Relaxed crystal structures

Hg2ZnTe3 (Cc), relaxed in HSE06+D3:
{"group": "Cc", "cell": {"a": 7.712, "b": 13.387, "c": 7.707, "beta": 109.29}, "sites": [["Hg", "4a", 0, 0.084, 0], ["Hg", "4a", 0.0029, 0.255, 0.4998], ["Zn", "4a", 0.0009, 0.4196, 0.9997], ["Te", "4a", 0.1172, 0.4255, 0.3609], ["Te", "4a", 0.1211, 0.2592, 0.882], ["Te", "4a", 0.1413, 0.0848, 0.3826]]}

K4ZnAs2 (R-3m), relaxed in HSE06+D3:
{"group": "R-3m", "cell": {"a": 5.605, "c": 26.411}, "sites": [["Zn", "3a", 0, 0, 0], ["As", "6c", 0, 0, 0.0864], ["K", "6c", 0, 0, 0.2088], ["K", "6c", 0, 0, 0.3847]]}

K2MgZnAs2 (P-4m2), relaxed in HSE06+D3:
{"group": "P-4m2", "cell": {"a": 4.328, "c": 7.567}, "sites": [["Zn", "1a", 0, 0, 0], ["Mg", "1b", 0.5, 0.5, 0], ["As", "2g", 0, 0.5, 0.1962], ["K", "2g", 0, 0.5, 0.6432]]}

Rb3Mg2ZnAs3 (Pmmn), relaxed in HSE06+D3:
{"group": "Pmmn", "origin": 1, "cell": {"a": 13.266, "b": 4.426, "c": 7.884}, "sites": [["Zn", "2a", 0, 0, -0.0026], ["Mg", "4f", 0.3347, 0, 0.0008], ["As", "2b", 0, 0.5, 0.1841], ["As", "4f", 0.1639, 0, 0.8147], ["Rb", "2b", 0, 0.5, 0.6396], ["Rb", "4f", 0.1657, 0, 0.36]]}

Cs3Mg2ZnAs3 (Pmmn), relaxed in HSE06+D3:
{"group": "Pmmn", "origin": 1, "cell": {"a": 13.37, "b": 4.462, "c": 8.351}, "sites": [["Zn", "2a", 0, 0, -0.0028], ["Mg", "4f", 0.3345, 0, 0.0009], ["As", "2b", 0, 0.5, 0.1715], ["As", "4f", 0.1637, 0, 0.8272], ["Cs", "2b", 0, 0.5, 0.6392], ["Cs", "4f", 0.1656, 0, 0.3598]]}

Rb2BeZnAs2 (Pccm), relaxed in HSE06+D3:
{"group": "Pccm", "cell": {"a": 5.879, "b": 7.886, "c": 5.848}, "sites": [["Be", "2e", 0, 0, 0.25], ["Zn", "2f", 0.5, 0, 0.25], ["As", "4q", 0.2258, 0.1693, 0], ["Rb", "4q", 0.2582, 0.6456, 0]]}

Cs3Mg2ZnSb3 (Pmmn), relaxed in HSE06+D3:
{"group": "Pmmn", "origin": 1, "cell": {"a": 14.217, "b": 4.748, "c": 8.676}, "sites": [["Zn", "2a", 0, 0, -0.0036], ["Mg", "4f", 0.333, 0, 0.0012], ["Sb", "2b", 0, 0.5, 0.1777], ["Sb", "4f", 0.1633, 0, 0.8173], ["Cs", "2b", 0, 0.5, 0.6388], ["Cs", "4f", 0.1654, 0, 0.3584]]}

Rb3Li2ZnAsTe2 (Pmmn), relaxed in HSE06+D3:
{"group": "Pmmn", "origin": 1, "cell": {"a": 14.1, "b": 4.492, "c": 7.82}, "sites": [["Zn", "2a", 0, 0, 0.0174], ["Li", "4f", 0.3419, 0, -0.0061], ["As", "2b", 0, 0.5, 0.1766], ["Te", "4f", 0.1647, 0, 0.8084], ["Rb", "2b", 0, 0.5, 0.6389], ["Rb", "4f", 0.1621, 0, 0.3418]]}

Cs3CaMgZnAs3 (Aem2), relaxed in HSE06+D3:
{"group": "Aem2", "cell": {"a": 8.153, "b": 6.613, "c": 19.787}, "sites": [["Zn", "4a", 0, 0, 0], ["Mg", "4a", 0, 0, 0.1575], ["Ca", "4a", 0, 0, 0.3314], ["As", "4c", 0.1683, 0.25, 0.0757], ["As", "4c", 0.8208, 0.25, 0.2379], ["As", "4c", 0.1728, 0.25, 0.4253], ["Cs", "4c", 0.6385, 0.25, 0.0783], ["Cs", "4c", 0.3667, 0.25, 0.2412], ["Cs", "4c", 0.6391, 0.25, 0.4191]]}

Rb3Mg2ZnAs3 (Cmme), relaxed in HSE06+D3:
{"group": "Cmme", "cell": {"a": 6.281, "b": 18.772, "c": 7.866}, "sites": [["Zn", "4a", 0.25, 0, 0], ["Mg", "8j", 0.25, 0.1649, 0], ["As", "8m", 0, 0.0798, 0.1828], ["As", "4g", 0, 0.25, 0.8133], ["Rb", "8m", 0, 0.0814, 0.6412], ["Rb", "4g", 0, 0.25, 0.3627]]}

Rb3Mg2ZnAs3 (Cmcm), relaxed in HSE06+D3:
{"group": "Cmcm", "cell": {"a": 13.077, "b": 7.545, "c": 10.543}, "sites": [["Zn", "4c", 0, 0.3335, 0.25], ["Mg", "8g", 0.3329, 0.334, 0.25], ["As", "4c", 0, 0.6579, 0.25], ["As", "8g", 0.1618, 0.172, 0.25], ["Rb", "4a", 0, 0, 0], ["Rb", "8e", 0.3382, 0, 0]]}
